Relaxed crystal structures

USb (R-3m), relaxed in r2SCAN+rVV10:
{"group": "R-3m", "cell": {"a": 4.339, "c": 11.396}, "sites": [["U", "3a", 0, 0, 0], ["Sb", "3b", 0, 0, 0.5]]}

URuSb (P-62m), relaxed in r2SCAN+rVV10:
{"group": "P-62m", "cell": {"a": 7.379, "c": 3.98}, "sites": [["U", "3g", 0.5907, 0, 0.5], ["Sb", "3f", 0.2579, 0, 0], ["Ru", "2c", "1/3", "2/3", 0], ["Ru", "1b", 0, 0, 0.5]]}

USb (R-3m), relaxed in PBE:
{"group": "R-3m", "cell": {"a": 4.215, "c": 11.528}, "sites": [["U", "3a", 0, 0, 0], ["Sb", "3b", 0, 0, 0.5]]}

U6Ni6Sb5As3 (R3), relaxed in r2SCAN+rVV10:
{"group": "R3", "cell": {"a": 13.083, "c": 7.954}, "sites": [["U", "9b", 0.8364, 0.045, 0.4167], ["U", "9b", 0.2153, 0.038, 0.9202], ["Ni", "9b", 0.164, 0.214, 0.0908], ["Ni", "9b", 0.0357, 0.21, 0.5776], ["As", "9b", 0.8859, 0.2727, 0.6142], ["Sb", "9b", 0.3888, 0.2777, 0.1118], ["Sb", "3a", 0, 0, 0.159], ["Sb", "3a", 0, 0, 0.6707]]}

U3Sb2As3 (I4/mmm), relaxed in r2SCAN+rVV10:
{"group": "I4/mmm", "cell": {"a": 4.16, "c": 23.053}, "sites": [["U", "2b", 0, 0, 0.5], ["U", "4e", 0, 0, 0.1374], ["As", "2a", 0, 0, 0], ["As", "4e", 0, 0, 0.38], ["Sb", "4d", 0, 0.5, 0.25]]}

U3Sb2As3 (P21/m), relaxed in r2SCAN+rVV10:
{"group": "P2_1/m", "cell": {"a": 4.222, "b": 4.095, "c": 22.905, "beta": 91.25}, "sites": [["U", "2e", 0.2499, 0.25, 0.0727], ["U", "2e", 0.2644, 0.25, 0.4379], ["U", "2e", 0.2204, 0.25, 0.7011], ["As", "2e", 0.2501, 0.25, 0.9474], ["As", "2e", 0.28, 0.25, 0.3165], ["As", "2e", 0.2349, 0.25, 0.5657], ["Sb", "2e", 0.7617, 0.25, 0.1857], ["Sb", "2e", 0.7333, 0.25, 0.815]]}

UPdSb (P63mc), relaxed in r2SCAN+rVV10:
{"group": "P6_3mc", "cell": {"a": 4.651, "c": 7.389}, "sites": [["U", "2a", 0, 0, 0.25], ["Pd", "2b", "1/3", "2/3", 0.0734], ["Sb", "2b", "1/3", "2/3", 0.4833]]}
